Relaxed point defects in Ba11Te3Se6F4 (R-3m)

Each is one defect in a periodic cell, named by the atoms that it adds and removes. Nearby atoms may have rearranged, and its site needn't be the most stable one. Unless it was free, the lattice is the bulk crystal's, which may come from another functional.

F in place of one Te atom (Ba44F17Se24Te11, charge +1), relaxed in r2SCAN+rVV10:
96
Lattice="-9.3481 0 0 -4.6741 -8.0957 0 -4.6741 -2.6986 42.4596" pbc="T T T"
Te -2.352 -4.051 0.021
Te -6.991 -4.038 0.036
Te -4.676 -0.011 0.017
Ba -9.355 -5.396 2.134
Ba -4.679 -5.349 2.194
Ba -6.964 -1.375 2.198
Ba -2.43 -1.402 2.223
Te -7.002 -6.754 4.238
Te -11.698 -6.745 4.243
Te -9.355 -2.675 4.235
Te -4.697 -2.702 4.262
Ba -14.023 -8.087 6.46
Ba -9.358 -8.087 6.471
Ba -11.689 -4.045 6.469
Ba -7.032 -4.05 6.473
Se -9.356 -5.388 8.307
Se -4.679 -5.382 8.29
Se -7.014 -1.341 8.292
Se -2.336 -1.337 8.294
Ba -11.705 -6.747 10.285
Ba -7.013 -6.743 10.286
Ba -9.356 -2.684 10.287
Ba -4.685 -2.691 10.275
Se -14.029 -8.085 12.128
Se -9.354 -8.085 12.116
Se -11.693 -4.037 12.117
Se -7.015 -4.035 12.12
Ba -9.355 -5.39 14.077
Ba -4.681 -5.39 14.08
Ba -7.018 -1.342 14.08
Ba -2.346 -1.343 14.079
Se -11.688 -6.738 15.929
Se -7.016 -6.739 15.93
Se -9.353 -2.691 15.93
Se -4.679 -2.69 15.929
Ba -14.018 -8.084 17.851
Ba -9.344 -8.083 17.852
Ba -11.681 -4.035 17.851
Ba -7.008 -4.036 17.851
F -9.351 -5.392 18.623
F -4.678 -5.392 18.621
F -7.015 -1.345 18.621
F -2.34 -1.344 18.625
F -14.018 -8.09 20.462
F -9.345 -8.09 20.463
F -11.681 -4.043 20.463
F -7.008 -4.042 20.462
Ba -11.685 -9.443 21.25
Ba -4.674 -5.395 21.249
Ba -7.011 -9.443 21.251
Ba -9.348 -5.395 21.251
F -11.689 -6.748 22.007
F -7.014 -6.748 22.007
F -9.351 -2.7 22.007
F -4.677 -2.7 22.006
F -16.354 -9.445 23.852
F -11.681 -9.445 23.852
F -14.018 -5.398 23.852
F -9.343 -5.397 23.854
Ba -11.691 -6.756 24.644
Ba -7.015 -6.756 24.644
Ba -9.352 -2.707 24.644
Ba -4.679 -2.708 24.642
Se -14.018 -8.099 26.541
Se -9.344 -8.1 26.536
Se -11.682 -4.051 26.537
Se -7.005 -4.051 26.539
Ba -16.358 -9.451 28.415
Ba -11.678 -9.449 28.417
Ba -14.016 -5.4 28.418
Ba -9.345 -5.402 28.413
Se -11.681 -6.751 30.348
Se -7.01 -6.754 30.349
Se -9.346 -2.705 30.348
Se -4.673 -2.704 30.356
Ba -14.014 -8.099 32.208
Ba -9.343 -8.092 32.221
Ba -11.673 -4.056 32.22
Ba -7.011 -4.056 32.22
Se -11.685 -9.453 34.163
Se -16.352 -9.45 34.17
Se -14.02 -5.41 34.162
Se -9.345 -5.403 34.2
Ba -11.709 -6.767 36.03
Ba -6.977 -6.76 36.036
Ba -9.338 -2.673 36.037
Ba -4.672 -2.705 35.993
Te -9.347 -8.091 38.179
Te -11.682 -4.061 38.185
Te -7.006 -4.053 38.198
Te -14.014 -8.097 38.34
Ba -9.334 -5.389 40.244
Ba -16.47 -9.51 40.313
Ba -11.539 -9.517 40.329
Ba -14.011 -5.236 40.339
F -4.662 -2.698 41.327

Se in place of one F atom (Ba44F15Se25Te12, charge -1), relaxed in r2SCAN+rVV10:
96
Lattice="-9.3481 0 0 -4.6741 -8.0957 0 -4.6741 -2.6986 42.4596" pbc="T T T"
Ba -9.349 -5.398 2.137
Ba -4.672 -5.4 2.133
Ba -7.013 -1.344 2.133
Ba -2.333 -1.345 2.132
Te -11.684 -6.742 4.227
Te -7 -6.74 4.23
Te -9.341 -2.687 4.23
Te -4.667 -2.691 4.221
Ba -14.016 -8.088 6.417
Ba -9.345 -8.091 6.397
Ba -11.684 -4.043 6.398
Ba -6.999 -4.039 6.4
Se -9.339 -5.386 8.205
Se -4.666 -5.378 8.241
Se -6.994 -1.346 8.242
Se -2.341 -1.346 8.239
Ba -11.66 -6.729 10.187
Ba -7.033 -6.73 10.186
Ba -9.348 -2.719 10.186
Ba -4.676 -2.698 10.233
Se -14.017 -8.086 11.936
Se -9.344 -8.053 12.033
Se -11.65 -4.057 12.033
Se -7.036 -4.057 12.029
Ba -4.679 -5.433 13.932
Ba -7.052 -1.328 13.934
Ba -2.293 -1.321 13.94
Ba -9.356 -5.398 14.179
Se -4.666 -2.683 15.643
Se -11.782 -6.795 15.806
Se -6.914 -6.787 15.809
Se -9.341 -2.588 15.81
Ba -9.345 -8.284 17.772
Ba -14.02 -8.091 17.8
Ba -11.864 -3.94 17.771
Ba -6.817 -3.933 17.768
Se -9.344 -5.38 18.444
F -4.669 -5.388 18.616
F -2.381 -1.364 18.615
F -6.983 -1.349 18.62
F -14.02 -8.1 20.483
F -11.876 -3.941 20.534
F -6.815 -3.94 20.54
F -9.341 -8.265 20.559
Ba -4.671 -5.384 21.234
Ba -6.998 -1.361 21.236
Ba -2.348 -1.364 21.234
Ba -9.342 -5.43 21.398
F -11.663 -6.738 22.09
F -7.035 -6.737 22.093
F -9.351 -2.743 22.087
F -4.674 -2.693 22.13
F -16.336 -9.438 23.91
F -11.701 -9.439 23.911
F -14.018 -5.417 23.912
F -9.347 -5.403 24.058
Ba -11.703 -6.762 24.669
Ba -7.002 -6.762 24.671
Ba -9.352 -2.695 24.664
Ba -4.677 -2.706 24.667
Se -14.02 -8.101 26.614
Se -9.346 -8.106 26.602
Se -11.69 -4.048 26.602
Se -7.003 -4.046 26.601
Ba -16.361 -9.45 28.447
Ba -11.678 -9.45 28.448
Ba -14.02 -5.395 28.448
Ba -9.345 -5.399 28.43
Se -11.685 -6.751 30.378
Se -7.016 -6.75 30.379
Se -9.351 -2.706 30.38
Se -4.675 -2.704 30.387
Ba -14.022 -8.098 32.243
Ba -9.349 -8.1 32.245
Ba -11.686 -4.052 32.245
Ba -7.01 -4.051 32.245
Se -16.36 -9.452 34.165
Se -11.69 -9.451 34.165
Se -14.025 -5.405 34.164
Se -9.35 -5.403 34.166
Ba -11.693 -6.753 36.049
Ba -7.015 -6.753 36.049
Ba -4.681 -2.707 36.049
Ba -9.353 -2.705 36.05
Te -14.026 -8.099 38.181
Te -9.352 -8.099 38.181
Te -11.687 -4.052 38.181
Te -7.015 -4.052 38.18
Ba -11.688 -9.451 40.317
Ba -16.361 -9.448 40.318
Ba -14.026 -5.397 40.317
Ba -9.349 -5.398 40.32
Te -11.686 -6.746 42.434
Te -7.009 -6.746 42.435
Te -9.347 -2.697 42.435
Te -4.673 -2.697 42.43

Te in place of one F atom (Ba44F15Se24Te13, charge -1), loosely relaxed in r2SCAN+rVV10:
96
Lattice="-9.3481 0 0 -4.6741 -8.0957 0 -4.6741 -2.6986 42.4596" pbc="T T T"
Ba -9.348 -5.395 2.13
Ba -4.673 -5.396 2.116
Ba -7.013 -1.344 2.116
Ba -2.331 -1.343 2.117
Te -11.687 -6.74 4.21
Te -6.999 -6.738 4.214
Te -9.34 -2.684 4.214
Te -4.666 -2.688 4.193
Ba -14.015 -8.084 6.403
Ba -9.344 -8.092 6.376
Ba -11.686 -4.035 6.377
Ba -6.995 -4.032 6.378
Se -9.339 -5.384 8.17
Se -4.669 -5.369 8.213
Se -6.995 -1.345 8.213
Se -2.341 -1.343 8.209
Ba -11.654 -6.719 10.146
Ba -7.038 -6.724 10.146
Ba -9.349 -2.717 10.147
Ba -4.676 -2.691 10.206
Se -14.012 -8.075 11.86
Se -9.347 -8.036 11.993
Se -11.64 -4.056 11.992
Se -7.05 -4.059 11.99
Ba -4.681 -5.443 13.869
Ba -7.072 -1.31 13.87
Ba -2.272 -1.298 13.872
Ba -9.362 -5.393 14.167
Se -4.665 -2.666 15.521
Se -11.81 -6.802 15.77
Se -6.903 -6.786 15.77
Se -9.346 -2.56 15.763
Ba -9.351 -8.375 17.725
Ba -11.974 -3.881 17.705
Ba -6.714 -3.875 17.702
Ba -14.024 -8.096 17.796
Te -9.347 -5.352 18.454
F -4.675 -5.408 18.585
F -2.392 -1.356 18.593
F -6.978 -1.345 18.604
F -14.02 -8.114 20.505
F -12.003 -3.876 20.454
F -6.701 -3.886 20.481
F -9.345 -8.348 20.557
Ba -4.669 -5.386 21.23
Ba -6.988 -1.376 21.239
Ba -2.356 -1.377 21.235
Ba -9.337 -5.47 21.571
F -9.358 -2.822 22.148
F -11.637 -6.717 22.154
F -7.059 -6.729 22.16
F -4.675 -2.694 22.194
F -16.313 -9.432 23.927
F -11.724 -9.435 23.93
F -14.022 -5.441 23.931
F -9.35 -5.414 24.18
Ba -11.722 -6.778 24.729
Ba -6.986 -6.777 24.734
Ba -9.354 -2.687 24.719
Ba -4.678 -2.714 24.708
Se -9.348 -8.12 26.636
Se -11.696 -4.049 26.633
Se -6.996 -4.047 26.634
Se -14.017 -8.107 26.663
Ba -16.36 -9.456 28.492
Ba -11.673 -9.457 28.493
Ba -14.017 -5.396 28.491
Ba -9.342 -5.401 28.46
Se -11.676 -6.752 30.415
Se -7.012 -6.75 30.416
Se -9.344 -2.71 30.417
Se -4.67 -2.708 30.426
Ba -14.021 -8.101 32.276
Ba -9.345 -8.1 32.283
Ba -11.68 -4.055 32.283
Ba -7.012 -4.054 32.282
Se -16.358 -9.453 34.183
Se -11.69 -9.452 34.182
Se -14.024 -5.407 34.183
Se -9.348 -5.403 34.193
Ba -11.689 -6.755 36.063
Ba -7.015 -6.755 36.064
Ba -9.352 -2.706 36.064
Ba -4.678 -2.706 36.06
Te -14.023 -8.1 38.188
Te -9.348 -8.1 38.187
Te -11.685 -4.053 38.188
Te -7.011 -4.052 38.188
Ba -16.36 -9.448 40.321
Ba -11.687 -9.446 40.319
Ba -14.023 -5.401 40.32
Ba -9.35 -5.4 40.322
Te -11.686 -6.747 42.426
Te -7.008 -6.746 42.426
Te -9.346 -2.696 42.426
Te -4.673 -2.697 42.419
